Relaxed point defects in GaV3O9 (C2/c)

Each is one defect in a periodic cell, named by the atoms that it adds and removes. Nearby atoms may have rearranged, and its site needn't be the most stable one. Unless it was free, the lattice is the bulk crystal's, which may come from another functional.

One interstitial V atom (Ga6O54V19, charge +5), loosely relaxed in r2SCAN:
79
Lattice="-5.8318 0 8.059 -8.1051 0 -8.0666 -6.9685 -10.4074 -0.0038" pbc="T T T"
O -9.827 -2.565 -7.276
V -14.402 -9.775 -6.73
V -9.557 -3.708 -6.092
O -11.037 -4.605 -5.806
V -11.66 -6.236 -5.563
O -7.816 -0.428 -5.513
O -13.298 -6.099 -5.324
O -9.028 -2.973 -4.7
O -10.872 -6.851 -4.094
Ga -14.41 -5.137 -4.056
Ga -7.665 -1.746 -4.095
O -6.085 -0.679 -3.444
O -12.826 -4.47 -3.149
O -8.945 -0.599 -3.105
O -14.171 -6.889 -2.778
V -10.569 -0.555 -2.75
V -10.506 -7.479 -2.501
O -7.373 -2.823 -2.512
O -11.148 -2.178 -2.471
O -11.413 -9.027 -2.378
O -8.852 -7.785 -2.379
V -5.444 0 -2.092
V -12.411 -3.345 -1.972
O -6.855 -5.494 -1.878
O -13.842 -2.367 -1.681
V -14.597 -7.827 -1.524
O -2.265 -0.939 -1.455
O -17.774 -9.927 -1.443
V -7.624 -3.984 -1.355
O -16.21 -7.798 -1.267
O -10.967 -6.497 -1.254
O -13.88 -9.628 -1.166
O -9.251 -4.228 -1.134
O -3.601 -3.475 -1.055
O -4.88 -1.022 -0.91
O -11.942 -4.09 -0.553
Ga -17.757 -8.49 -0.14
Ga -3.277 -1.837 -0.062
O -13.713 -7.567 0.108
Ga -10.46 -5.147 0.104
O -6.847 -3.442 0.179
V -13.682 -9.412 0.644
O -8.96 -6.259 0.659
O -15.372 -9.281 1.136
O -2.932 -0.129 1.088
O -18.556 -9.573 1.193
O -17.129 -7.235 1.178
O -11.687 -6.147 1.422
O -14.19 -4.959 1.435
O -4.54 -2.322 1.372
O -10.096 -3.88 1.528
V -6.172 -2.611 1.534
O -7.034 -0.882 1.534
O -12.281 -9.347 1.605
O -7.064 -8.192 1.572
V -13.304 -6.423 1.573
V -8.34 -7.068 1.973
V -10.525 -9.641 2.302
V -8.498 -0.199 2.348
O -9.865 -1.183 2.418
O -9.716 -8.151 2.495
V -10.559 -2.859 2.747
O -13.772 -7.441 2.848
O -6.468 -3.477 2.915
O -12.208 -2.785 2.879
O -7.834 -6.017 3.168
O -15.053 -9.83 3.728
O -3.38 -0.04 3.813
O -9.788 -3.291 4.256
Ga -13.563 -8.571 4.422
O -11.889 -7.736 4.668
O -12.977 -10.225 5.119
O -9.941 -5.836 5.438
O -7.468 -4.479 5.389
V -9.117 -4.267 5.57
V -11.42 -6.655 5.883
V -6.436 -0.767 6.464
O -11.098 -7.508 7.294
O -12.754 -10.388 7.877

One interstitial V atom (Ga6O54V19, charge +4, atomic moments summing to 0.9 μB), loosely relaxed in r2SCAN:
79
Lattice="-5.8318 0 8.059 -8.1051 0 -8.0666 -6.9685 -10.4074 -0.0038" pbc="T T T"
O -9.857 -2.564 -7.296
V -14.373 -9.763 -6.754
V -9.562 -3.686 -6.099
O -11.029 -4.589 -5.769
V -11.663 -6.223 -5.555
O -7.771 -0.434 -5.548
O -13.304 -6.091 -5.325
O -9.023 -2.93 -4.722
O -10.887 -6.866 -4.09
Ga -7.637 -1.737 -4.099
Ga -14.408 -5.17 -4.024
O -6.082 -0.67 -3.454
O -12.821 -4.473 -3.131
O -8.939 -0.6 -3.141
O -14.136 -6.907 -2.787
V -10.56 -0.57 -2.775
V -10.512 -7.492 -2.496
O -7.379 -2.838 -2.515
O -11.124 -2.201 -2.486
O -11.401 -9.037 -2.369
O -8.856 -7.793 -2.39
V -12.461 -10.378 -2.084
V -12.397 -3.344 -1.965
O -6.849 -5.509 -1.83
O -13.817 -2.349 -1.676
O -17.764 -9.955 -1.461
V -14.582 -7.816 -1.507
O -2.265 -0.953 -1.464
O -16.214 -7.801 -1.292
V -7.619 -3.987 -1.34
O -13.899 -9.576 -1.208
O -10.959 -6.498 -1.25
O -9.244 -4.234 -1.105
O -3.618 -3.483 -1.047
O -4.897 -1.008 -0.926
O -11.921 -4.078 -0.542
Ga -17.676 -8.5 -0.155
Ga -3.315 -1.821 -0.07
O -13.755 -7.492 0.105
Ga -10.46 -5.168 0.124
O -6.848 -3.431 0.184
V -13.672 -9.384 0.699
O -8.95 -6.272 0.675
O -15.462 -9.34 1.071
O -2.935 -0.133 1.074
O -18.527 -9.566 1.163
O -17.143 -7.189 1.172
O -11.696 -6.146 1.423
O -14.182 -4.914 1.429
O -4.556 -2.314 1.377
O -7.033 -8.185 1.582
V -13.321 -6.4 1.558
O -10.082 -3.909 1.554
V -6.186 -2.616 1.562
O -7.047 -0.928 1.616
O -12.246 -9.328 1.674
V -8.332 -7.085 1.989
V -10.525 -9.648 2.295
V -8.525 -0.194 2.312
O -9.89 -1.207 2.391
O -9.69 -8.167 2.512
O -13.806 -7.404 2.837
V -10.542 -2.868 2.758
O -6.463 -3.514 2.929
O -12.193 -2.815 2.904
O -7.842 -6.036 3.194
O -15.074 -9.792 3.684
O -3.392 -0.061 3.808
O -9.753 -3.275 4.27
Ga -13.597 -8.579 4.375
O -11.925 -7.734 4.67
O -12.998 -10.225 5.101
O -9.965 -5.827 5.42
O -7.466 -4.502 5.419
V -9.118 -4.273 5.579
V -11.425 -6.674 5.888
V -6.441 -0.758 6.454
O -11.054 -7.542 7.276
O -12.758 -10.356 7.857

O in place of one Ga atom (Ga5O55V18, charge +1), loosely relaxed in r2SCAN:
78
Lattice="-5.8318 0 8.059 -8.1051 0 -8.0666 -6.9685 -10.4074 -0.0038" pbc="T T T"
O -9.951 -2.389 -7.281
V -14.445 -9.739 -6.658
V -9.579 -3.537 -6.11
O -11.03 -4.369 -5.634
O -8.054 -0.39 -5.468
V -11.57 -6.063 -5.359
O -13.28 -6.092 -5.24
O -8.971 -2.807 -4.735
Ga -7.477 -1.712 -4.214
O -10.701 -6.659 -3.895
O -6.075 -0.574 -3.541
O -12.944 -4.681 -3.025
V -10.582 -0.845 -2.967
O -8.955 -0.818 -2.921
O -7.206 -2.939 -2.711
O -11.147 -2.457 -2.734
O -8.61 -7.972 -2.568
O -11.22 -9.049 -2.517
V -10.241 -7.557 -2.484
O -17.743 -9.19 -2.37
V -12.488 -10.203 -2.172
V -12.449 -3.465 -1.983
O -6.88 -5.601 -1.862
O -13.733 -2.344 -1.642
O -13.874 -9.297 -1.542
V -7.54 -4.019 -1.483
O -2.219 -0.885 -1.515
O -15.782 -7.38 -1.369
O -9.18 -4.188 -1.24
O -3.601 -3.288 -1.163
O -17.895 -9.508 -1.117
O -10.576 -6.636 -1.124
O -4.98 -0.916 -1.059
O -11.111 -0.43 -1.045
O -11.828 -4.118 -0.594
V -14.825 -8.288 -0.474
Ga -3.388 -1.623 -0.151
O -6.771 -3.464 0.028
Ga -10.297 -5.132 0.098
O -13.678 -7.301 0.414
O -15.761 -9.462 0.534
O -10.254 -10.291 0.837
O -8.765 -6.072 0.811
O -9.905 -3.63 1.342
O -4.582 -2.257 1.282
O -11.544 -5.854 1.446
O -14.18 -4.719 1.426
V -6.203 -2.588 1.424
O -18.681 -9.684 1.505
O -16.904 -6.943 1.453
O -7.099 -1.04 1.515
O -7.052 -8.102 1.641
V -13.176 -6.157 1.66
V -15.382 -10.403 1.956
V -8.335 -7.051 2.095
V -10.585 -9.591 2.307
O -12.222 -9.322 2.528
O -9.714 -8.088 2.547
O -9.703 -1.038 2.473
V -10.395 -2.691 2.623
O -12.064 -2.631 2.662
O -6.479 -3.478 2.82
O -13.444 -6.905 3.137
O -14.876 -9.416 3.185
O -7.834 -6.115 3.406
O -3.056 -0.357 3.559
Ga -6.347 -5.04 3.883
Ga -13.275 -8.632 4.073
O -9.779 -3.368 4.122
O -11.617 -7.926 4.873
O -12.939 -10.298 5.047
O -7.451 -4.378 5.337
V -9.108 -4.203 5.54
O -9.915 -5.758 5.659
V -11.346 -6.723 6.068
V -6.388 -0.721 6.452
O -11.1 -7.501 7.469
O -12.696 -10.307 7.818

O in place of one Ga atom (Ga5O55V18, charge +3, atomic moments summing to 1.6 μB), loosely relaxed in r2SCAN:
78
Lattice="-5.8318 0 8.059 -8.1051 0 -8.0666 -6.9685 -10.4074 -0.0038" pbc="T T T"
O -10.119 -2.757 -7.334
O -11.512 -6.8 -6.887
V -14.212 -9.459 -6.757
V -9.575 -3.545 -5.978
O -7.511 -0.184 -5.578
V -11.809 -6.054 -5.455
O -10.888 -4.513 -5.36
O -13.48 -5.836 -5.346
O -9.083 -2.397 -4.829
O -11.168 -7.02 -4.095
Ga -7.431 -1.769 -4.098
O -5.949 -0.791 -3.391
O -13.083 -4.454 -3.146
O -8.706 -0.74 -2.926
O -8.731 -7.708 -2.807
O -14.531 -6.768 -2.762
O -7.29 -3.203 -2.772
V -10.35 -1.049 -2.828
O -10.966 -2.682 -2.744
V -10.396 -7.638 -2.649
O -10.968 -9.334 -2.516
V -12.344 -10.299 -2.101
V -12.439 -3.41 -2.02
O -13.617 -9.11 -1.645
O -13.599 -2.15 -1.625
O -6.756 -5.725 -1.504
O -16.427 -8.235 -1.393
V -14.568 -7.7 -1.435
V -7.597 -4.159 -1.437
O -10.822 -6.725 -1.317
O -9.232 -4.42 -1.29
O -3.874 -3.271 -1.19
O -2.194 -0.931 -1.217
O -10.82 -0.51 -1.244
O -5.017 -0.859 -0.794
O -11.95 -4.247 -0.666
O -16.716 -9.053 -0.37
O -14.085 -6.84 -0.034
Ga -10.431 -5.286 -0.016
O -7.016 -3.377 0.042
Ga -3.485 -1.744 0.019
O -15.583 -9.332 0.31
O -8.947 -6.296 0.716
O -11.669 -6.113 1.283
O -10.087 -3.827 1.32
O -3.24 -0.218 1.259
O -4.731 -2.493 1.385
V -13.316 -6.165 1.47
V -6.381 -2.622 1.484
O -7.174 -0.965 1.528
O -18.312 -9.411 1.611
O -14.032 -4.571 1.659
O -6.994 -8.031 1.804
V -8.562 -0.06 1.918
V -8.446 -7.068 2.104
O -9.732 -1.203 2.435
V -10.605 -9.702 2.581
O -9.717 -8.174 2.619
V -10.489 -2.868 2.61
O -12.254 -9.4 2.653
O -12.143 -2.651 2.651
O -13.688 -7.108 2.789
O -6.813 -3.465 2.852
O -15.075 -9.476 3.128
O -8.106 -5.953 3.312
Ga -13.375 -8.59 4.013
Ga -6.566 -5.032 4.006
O -10.004 -3.622 4.116
O -3.175 -0.155 4.07
O -11.795 -7.854 5.005
O -13.235 -10.164 5.128
O -7.641 -4.285 5.441
V -9.302 -4.277 5.613
O -9.889 -5.95 5.931
V -11.328 -6.899 6.299
V -6.414 -0.633 6.551
O -11.157 -7.957 7.65
O -12.633 -10.128 7.873

O in place of one Ga atom (Ga5O55V18, charge -1), loosely relaxed in r2SCAN:
78
Lattice="-5.8318 0 8.059 -8.1051 0 -8.0666 -6.9685 -10.4074 -0.0038" pbc="T T T"
O -10.01 -2.738 -7.321
V -14.447 -9.689 -6.332
V -9.576 -3.673 -6.013
O -12.94 -9.306 -5.905
O -10.964 -4.758 -5.685
V -11.716 -6.32 -5.609
O -13.356 -6.107 -5.593
O -8.084 -0.284 -5.109
O -9.156 -2.727 -4.716
O -11.195 -6.996 -4.116
Ga -7.582 -1.766 -3.955
O -17.953 -10.235 -3.731
O -13.025 -4.239 -3.525
O -5.941 -0.978 -3.204
O -14.038 -6.671 -3.009
O -8.77 -7.698 -2.867
O -7.242 -3.435 -2.926
V -10.422 -7.69 -2.66
O -11.137 -2.454 -2.704
O -11.055 -9.325 -2.581
O -8.624 -1.097 -2.485
V -10.31 -0.879 -2.42
V -12.529 -3.345 -2.192
V -12.427 -10.307 -2.02
O -16.159 -7.839 -1.904
O -13.726 -9.222 -1.668
V -14.58 -7.626 -1.727
O -13.796 -2.208 -1.724
V -7.664 -4.213 -1.509
O -10.832 -6.756 -1.351
O -6.935 -5.78 -1.417
O -9.33 -4.344 -1.345
O -3.64 -2.987 -1.337
O -2.099 -0.657 -0.995
O -10.698 -0.355 -0.955
O -12.084 -4.332 -0.906
O -4.918 -0.669 -0.625
O -14.145 -6.818 -0.162
Ga -10.557 -5.213 -0.098
O -6.96 -3.306 -0.141
Ga -3.376 -1.63 0.085
O -13.495 -0.112 0.13
O -16.917 -8.589 0.642
O -15.643 -9.204 0.701
O -9.05 -6.16 0.674
O -16.765 -7.248 1.131
O -11.741 -6.134 1.153
O -10.308 -3.717 1.203
V -13.391 -6.325 1.324
O -4.662 -2.575 1.275
V -6.324 -2.693 1.357
O -7.29 -8.17 1.542
O -7.109 -1.059 1.502
O -3.09 -0.341 1.548
O -14.054 -4.712 1.68
V -8.562 -7.081 1.984
V -8.43 -0.067 1.995
O -9.781 -1.113 2.273
O -9.903 -8.088 2.515
V -10.603 -2.718 2.503
O -13.727 -7.393 2.573
O -6.759 -3.7 2.609
O -12.244 -2.476 2.655
V -10.499 -9.732 2.799
O -12.177 -9.679 2.876
O -8.014 -6.089 3.225
O -14.922 -9.72 3.378
Ga -6.453 -5.212 3.901
O -9.935 -3.424 3.958
Ga -13.308 -8.639 4.057
O -11.87 -7.534 4.668
O -7.59 -4.327 5.243
O -13.004 -9.945 5.487
V -9.228 -4.071 5.474
O -10.019 -5.578 5.841
V -11.362 -6.768 6.091
V -6.279 -0.585 6.772
O -11.06 -7.818 7.267

O in place of one Ga atom (Ga5O55V18, charge -3), loosely relaxed in r2SCAN:
78
Lattice="-5.8318 0 8.059 -8.1051 0 -8.0666 -6.9685 -10.4074 -0.0038" pbc="T T T"
O -9.992 -2.657 -7.213
V -13.937 -9.571 -6.683
O -12.78 -8.728 -5.914
V -9.502 -3.58 -5.91
V -11.657 -6.102 -5.613
O -7.48 -0.354 -5.568
O -13.334 -5.865 -5.525
O -10.826 -4.516 -5.275
O -8.929 -2.587 -4.689
O -10.934 -7.122 -4.296
Ga -14.462 -5.32 -4.049
Ga -7.44 -1.569 -4.047
O -5.912 -0.636 -3.339
O -12.904 -4.497 -3.148
O -14.15 -6.921 -2.966
O -8.703 -7.765 -2.792
O -8.873 -0.666 -2.8
V -10.362 -7.563 -2.723
O -11.055 -2.388 -2.734
O -7.261 -2.799 -2.49
V -10.515 -0.72 -2.539
O -11.097 -9.123 -2.281
V -12.421 -3.335 -2.053
O -6.953 -5.515 -1.982
V -12.407 -10.238 -1.948
O -16.281 -8.112 -1.845
O -13.722 -2.25 -1.709
V -14.719 -7.783 -1.625
O -10.752 -6.418 -1.566
O -13.773 -9.311 -1.431
V -7.583 -4.008 -1.382
O -2.262 -0.943 -1.283
O -9.23 -4.142 -1.132
O -3.651 -3.347 -1.101
O -11.353 -0.222 -1.076
O -4.968 -0.9 -0.738
O -11.884 -4.041 -0.632
O -14.318 -6.819 -0.146
Ga -10.458 -5.226 -0.024
Ga -3.4 -1.745 0.049
O -18.232 -10.093 0.206
O -6.787 -3.712 0.169
O -8.974 -6.322 0.558
O -15.566 -9.603 0.69
O -17.055 -6.5 0.956
O -11.796 -6.235 0.999
V -13.454 -6.293 1.275
O -3.132 -0.223 1.319
O -4.565 -2.545 1.437
O -7.179 -8.259 1.507
O -10.141 -3.978 1.474
O -7.05 -1.283 1.544
O -14.037 -4.656 1.629
V -6.216 -2.808 1.58
V -8.398 -7.149 1.915
V -8.407 -0.176 1.951
O -9.823 -1.279 2.243
O -12.246 -9.5 2.546
O -9.787 -8.095 2.515
V -10.582 -9.657 2.581
O -13.786 -7.27 2.586
V -10.44 -2.856 2.681
O -6.594 -3.61 2.998
O -12.077 -2.761 2.979
O -7.913 -6.08 3.126
O -14.949 -9.693 3.316
Ga -13.414 -8.686 3.931
O -10.144 -10.338 4.161
O -9.646 -3.376 4.177
O -11.878 -7.693 4.567
O -13.097 -10.139 5.181
O -7.489 -4.583 5.465
V -9.131 -4.274 5.609
O -9.993 -5.793 5.658
V -11.493 -6.757 5.922
V -6.433 -0.639 6.57
O -11.42 -7.657 7.256
O -12.763 -10.289 7.909

O in place of one Ga atom (Ga5O55V18, charge +2, atomic moments summing to 0.8 μB), loosely relaxed in r2SCAN:
78
Lattice="-5.8318 0 8.059 -8.1051 0 -8.0666 -6.9685 -10.4074 -0.0038" pbc="T T T"
O -9.939 -2.46 -7.369
V -14.455 -9.757 -6.458
V -9.578 -3.591 -6.218
O -10.984 -4.495 -5.884
V -11.817 -6.098 -5.636
O -13.434 -5.773 -5.341
O -8.02 -0.384 -5.197
O -9.185 -2.72 -4.707
O -10.93 -0.399 -4.423
O -10.939 -6.872 -4.289
Ga -7.269 -1.729 -4.076
V -10.146 -1.675 -3.574
O -5.867 -0.668 -3.403
O -11.278 -2.847 -2.985
O -13.23 -4.815 -2.865
O -7.061 -3.216 -2.839
O -8.702 -7.707 -2.741
V -10.353 -7.446 -2.709
O -8.802 -1.256 -2.681
O -11.184 -8.991 -2.449
V -12.48 -10.102 -2.084
V -12.576 -3.54 -1.972
O -16.556 -9.597 -1.722
O -13.941 -9.187 -1.692
O -13.732 -2.277 -1.69
O -11.199 -0.623 -1.693
O -15.9 -7.218 -1.466
O -10.706 -6.397 -1.459
O -6.762 -5.658 -1.391
V -7.451 -4.036 -1.416
O -2.223 -0.819 -1.42
O -9.097 -4.168 -1.219
O -3.788 -3.112 -1.148
O -17.407 -10.246 -1.024
O -5.038 -0.668 -0.815
V -14.994 -8.233 -0.63
O -11.853 -4.067 -0.576
Ga -3.429 -1.498 -0.092
O -20.84 -10.388 -0.007
Ga -10.315 -5.152 0.008
O -6.754 -3.24 0.012
O -13.834 -7.181 0.193
O -8.887 -6.249 0.731
O -15.711 -9.17 0.758
O -10.141 -10.259 0.989
O -17.508 -6.894 1.006
O -11.562 -6.021 1.272
O -14.085 -4.628 1.427
O -9.949 -3.749 1.366
O -4.533 -2.201 1.385
V -13.195 -6.212 1.504
V -6.184 -2.425 1.451
O -6.997 -0.842 1.453
O -18.694 -9.696 1.659
O -7.033 -8.082 1.778
V -15.34 -10.329 1.992
V -8.36 -7.026 2.118
O -9.639 -1.088 2.282
V -10.47 -9.608 2.485
V -10.425 -2.677 2.539
O -12.105 -2.557 2.569
O -9.668 -8.067 2.728
O -12.107 -9.402 2.76
O -13.481 -7.022 2.93
O -6.579 -3.273 2.851
O -7.941 -5.917 3.329
O -14.864 -9.533 3.357
Ga -6.527 -4.833 3.915
Ga -13.279 -8.583 4.113
O -9.938 -3.255 4.119
O -11.735 -7.727 5.014
O -12.957 -10.088 5.291
O -7.625 -4.126 5.346
V -9.271 -4.023 5.559
O -9.956 -5.657 5.707
V -11.249 -6.708 6.231
V -6.383 -0.657 6.59
O -10.813 -7.783 7.496

O in place of one Ga atom (Ga5O55V18, charge -2, atomic moments summing to 0.8 μB), loosely relaxed in r2SCAN:
78
Lattice="-5.8318 0 8.059 -8.1051 0 -8.0666 -6.9685 -10.4074 -0.0038" pbc="T T T"
O -9.978 -2.66 -7.218
V -14.113 -9.579 -6.596
O -12.7 -8.9 -6.211
V -9.485 -3.56 -5.897
V -11.694 -5.958 -5.584
O -13.386 -5.799 -5.505
O -7.543 -0.261 -5.368
O -10.833 -4.409 -5.198
O -8.9 -2.546 -4.695
O -11.027 -7.119 -4.364
Ga -7.336 -1.667 -4.024
O -17.97 -10.24 -3.884
O -5.837 -0.725 -3.293
O -12.923 -4.445 -3.157
O -14.269 -6.877 -3.022
O -8.731 -7.669 -2.896
V -10.392 -7.531 -2.801
O -11.02 -2.288 -2.685
O -8.73 -0.783 -2.663
O -7.156 -2.978 -2.569
V -10.366 -0.705 -2.551
O -11.043 -9.123 -2.337
V -12.43 -3.29 -2.074
V -12.352 -10.225 -1.955
O -16.281 -8.297 -1.919
O -6.951 -5.642 -1.789
V -14.759 -7.799 -1.691
O -13.716 -2.193 -1.735
O -10.795 -6.386 -1.644
O -13.712 -9.254 -1.499
V -7.565 -4.076 -1.369
O -2.26 -0.923 -1.27
O -9.229 -4.149 -1.191
O -3.7 -3.303 -1.109
O -11.401 -0.133 -1.075
O -11.9 -3.993 -0.663
O -4.931 -0.809 -0.675
O -14.404 -6.838 -0.191
Ga -10.471 -5.225 -0.095
O -6.969 -10.322 -0.023
Ga -3.399 -1.746 0.071
O -6.82 -3.678 0.186
O -11.328 -0.248 0.231
O -8.983 -6.332 0.498
O -15.651 -9.622 0.716
O -11.837 -6.227 0.889
O -17.104 -6.324 0.979
V -13.485 -6.327 1.208
O -3.053 -0.203 1.345
O -10.133 -4.012 1.419
O -4.56 -2.534 1.449
O -7.003 -1.219 1.484
V -6.221 -2.762 1.575
O -7.184 -8.192 1.652
O -14.08 -4.712 1.669
V -8.453 -7.067 1.916
V -8.389 -0.183 1.965
O -9.743 -1.347 2.281
O -9.854 -8.018 2.479
O -13.732 -7.36 2.49
V -10.505 -9.637 2.597
V -10.429 -2.91 2.642
O -12.164 -9.613 2.673
O -12.079 -2.723 2.826
O -6.635 -3.516 3.011
O -8.021 -5.948 3.088
O -14.898 -9.709 3.329
Ga -13.397 -8.668 3.938
Ga -6.428 -5.245 4.001
O -9.778 -3.493 4.178
O -11.872 -7.651 4.559
O -13.085 -10.032 5.304
O -7.529 -4.514 5.456
V -9.181 -4.285 5.641
O -9.966 -5.837 5.804
V -11.466 -6.832 5.987
V -6.443 -0.606 6.623
O -11.389 -7.849 7.235

O in place of one Ga atom (Ga5O55V18, charge -4, atomic moments summing to 0.9 μB), loosely relaxed in r2SCAN:
78
Lattice="-5.8318 0 8.059 -8.1051 0 -8.0666 -6.9685 -10.4074 -0.0038" pbc="T T T"
O -9.988 -2.7 -7.218
V -13.942 -9.548 -6.676
O -12.803 -8.677 -5.895
V -9.502 -3.615 -5.91
V -11.676 -6.142 -5.627
O -13.344 -5.853 -5.561
O -7.48 -0.333 -5.557
O -10.818 -4.571 -5.282
O -8.924 -2.625 -4.697
O -10.95 -7.146 -4.296
Ga -14.455 -5.314 -4.056
Ga -7.486 -1.527 -4.025
O -5.895 -0.643 -3.333
O -12.907 -4.495 -3.193
O -14.139 -6.928 -2.975
O -8.692 -7.763 -2.813
O -11.116 -2.379 -2.751
O -8.81 -0.67 -2.826
V -10.351 -7.578 -2.729
O -7.232 -2.823 -2.499
V -10.475 -0.678 -2.489
O -11.074 -9.141 -2.276
V -12.412 -3.331 -2.082
O -6.965 -5.531 -1.971
V -12.393 -10.249 -1.944
O -16.271 -8.108 -1.841
O -13.724 -2.249 -1.691
V -14.705 -7.788 -1.633
O -10.735 -6.436 -1.571
O -13.754 -9.309 -1.428
V -7.583 -4.011 -1.384
O -2.255 -0.961 -1.291
O -9.233 -4.117 -1.146
O -3.647 -3.345 -1.097
O -11.44 -0.221 -1.057
O -11.897 -4.087 -0.655
O -4.962 -0.913 -0.733
O -14.3 -6.824 -0.156
Ga -10.463 -5.208 -0.032
Ga -3.376 -1.733 0.066
O -18.286 -10.094 0.233
O -6.788 -3.707 0.169
O -8.973 -6.269 0.567
O -15.58 -9.593 0.688
O -17.057 -6.522 0.94
O -11.779 -6.256 1.009
V -13.438 -6.305 1.271
O -3.1 -0.243 1.312
O -4.566 -2.551 1.437
O -7.188 -8.231 1.494
O -10.167 -3.95 1.48
O -7.058 -1.275 1.533
O -14.016 -4.673 1.633
V -6.219 -2.8 1.576
V -8.412 -7.132 1.923
V -8.415 -0.17 1.947
O -9.831 -1.26 2.252
O -9.768 -8.084 2.507
V -10.569 -9.684 2.593
O -12.246 -9.511 2.562
O -13.787 -7.281 2.579
V -10.461 -2.836 2.691
O -6.61 -3.597 2.991
O -12.094 -2.733 2.996
O -7.911 -6.068 3.147
O -14.957 -9.694 3.314
Ga -13.395 -8.706 3.921
O -10.108 -10.318 4.141
O -9.655 -3.365 4.182
O -11.876 -7.684 4.568
O -13.101 -10.135 5.193
O -7.491 -4.58 5.47
V -9.131 -4.266 5.611
O -10.001 -5.781 5.666
V -11.494 -6.757 5.926
V -6.421 -0.644 6.582
O -11.417 -7.658 7.259
O -12.798 -10.277 7.934

O in place of one V atom (Ga6O55V17, charge +1), loosely relaxed in r2SCAN:
78
Lattice="-5.8318 0 8.059 -8.1051 0 -8.0666 -6.9685 -10.4074 -0.0038" pbc="T T T"
O -15.103 -10.387 -7.995
O -9.939 -2.598 -7.326
O -13.031 -9.302 -6.55
V -14.645 -9.734 -6.427
V -9.578 -3.622 -6.054
O -11.022 -4.594 -5.738
V -11.781 -6.175 -5.572
O -13.461 -6.012 -5.442
O -7.917 -0.414 -5.199
O -9.108 -2.78 -4.688
O -11.088 -6.842 -4.095
Ga -7.548 -1.861 -3.931
O -10.972 -0.064 -3.906
O -12.923 -4.383 -3.254
O -5.972 -0.922 -3.232
O -14.589 -6.769 -3.039
O -8.733 -7.781 -2.892
V -10.373 -7.597 -2.661
O -7.237 -3.371 -2.731
O -11.15 -9.189 -2.626
O -8.688 -0.998 -2.564
O -11.073 -2.429 -2.445
V -10.344 -0.815 -2.44
V -12.453 -10.241 -2.061
V -12.498 -3.346 -2.009
O -13.824 -9.194 -1.692
O -13.793 -2.221 -1.67
V -14.737 -7.677 -1.625
O -6.9 -5.877 -1.463
V -7.599 -4.269 -1.376
O -2.235 -0.787 -1.382
O -16.339 -8.023 -1.326
O -10.679 -6.683 -1.28
O -3.694 -3.147 -1.217
O -17.752 -10.375 -1.065
O -9.257 -4.385 -1.133
O -4.91 -0.637 -0.707
O -12.113 -4.233 -0.643
O -14.042 -6.826 -0.247
Ga -10.608 -5.187 0.004
Ga -3.377 -1.632 -0.012
Ga -17.564 -8.744 0.07
O -6.811 -3.604 0.051
O -8.814 -6.293 0.705
O -16.036 -9.549 0.93
O -17.25 -7.114 1.162
O -11.684 -6.192 1.234
V -13.362 -6.3 1.307
O -10.171 -3.849 1.347
O -4.595 -2.413 1.323
O -7.128 -1.158 1.327
O -2.935 -0.218 1.312
V -6.238 -2.679 1.436
O -7.876 -6.093 1.555
O -14.091 -4.718 1.585
O -7.704 -8.358 2.009
V -8.428 -0.203 2.046
O -13.771 -7.333 2.545
V -10.208 -9.672 2.627
O -8.939 -8.314 2.595
V -10.58 -2.849 2.631
O -9.705 -1.311 2.553
O -11.833 -9.284 2.669
O -8.237 -5.664 2.715
O -12.226 -2.625 2.707
O -6.605 -3.533 2.831
O -14.695 -9.796 3.312
Ga -13.257 -8.644 3.934
Ga -6.365 -5.124 3.986
O -10.102 -3.602 4.145
O -11.81 -7.542 4.632
O -7.637 -4.351 5.202
O -12.916 -10.024 5.316
V -9.263 -4.183 5.566
O -9.949 -5.779 5.885
V -11.347 -6.835 6.071
V -6.411 -0.61 6.583
O -10.991 -7.976 7.235

O in place of one V atom (Ga6O55V17, charge +3), loosely relaxed in r2SCAN:
78
Lattice="-5.8318 0 8.059 -8.1051 0 -8.0666 -6.9685 -10.4074 -0.0038" pbc="T T T"
O -10.108 -2.786 -7.428
O -13.985 -9.571 -6.377
V -9.572 -3.618 -6.097
O -10.939 -4.747 -5.658
O -14.602 -10.2 -5.497
V -11.784 -6.24 -5.502
O -13.671 -6.051 -5.458
O -9.067 -2.567 -4.883
O -11.229 -6.974 -4.06
O -11.012 -0.022 -4.011
Ga -7.483 -2.052 -3.859
O -13.026 -4.324 -3.369
O -6.018 -0.936 -3.251
O -8.754 -7.785 -2.869
O -14.422 -6.605 -2.848
O -7.188 -3.54 -2.762
O -8.665 -0.99 -2.778
O -11.101 -9.317 -2.568
V -10.389 -7.703 -2.618
O -11.057 -2.44 -2.562
V -10.331 -0.833 -2.612
V -12.492 -10.278 -2.051
V -12.471 -3.367 -2.067
O -13.82 -9.158 -1.733
O -13.67 -2.231 -1.553
V -14.659 -7.62 -1.539
O -6.946 -6.003 -1.375
V -7.642 -4.37 -1.374
O -2.337 -0.984 -1.378
O -16.304 -7.89 -1.349
O -10.729 -6.798 -1.259
O -9.301 -4.428 -1.312
O -4.066 -3.155 -1.263
O -17.679 -10.374 -1.226
O -12.042 -4.373 -0.8
O -5.059 -0.694 -0.676
O -7.232 -10.114 -0.316
Ga -17.43 -8.809 -0.121
O -14.004 -6.904 -0.076
Ga -10.502 -5.26 -0.014
Ga -3.53 -1.721 -0.016
O -6.987 -3.598 0.064
O -16.002 -9.583 0.835
O -8.898 -6.075 0.766
O -10.262 -3.728 1.235
O -17.366 -7.247 1.289
O -11.641 -6.136 1.296
O -4.688 -2.584 1.344
O -3.068 -0.324 1.266
V -13.303 -6.233 1.396
O -7.071 -1.122 1.393
O -18.588 -9.932 1.462
V -6.344 -2.736 1.459
O -14.039 -4.623 1.559
O -6.335 -6.953 1.863
V -8.411 -0.194 2.02
V -8.221 -6.839 2.073
O -9.127 -8.304 2.363
V -10.297 -9.668 2.516
O -11.916 -9.264 2.587
V -10.592 -2.811 2.583
O -9.641 -1.302 2.573
O -13.721 -7.177 2.706
O -12.241 -2.493 2.674
O -6.77 -3.549 2.864
O -14.777 -9.665 3.267
O -8.213 -5.827 3.392
Ga -13.271 -8.62 3.907
O -10.114 -3.658 4.046
Ga -6.637 -4.967 4.202
O -11.788 -7.75 4.796
O -13.044 -10.149 5.087
O -7.742 -4.155 5.518
V -9.421 -4.176 5.581
O -10.06 -5.812 5.909
V -11.378 -6.925 6.196
V -6.507 -0.677 6.485
O -10.964 -8.027 7.415
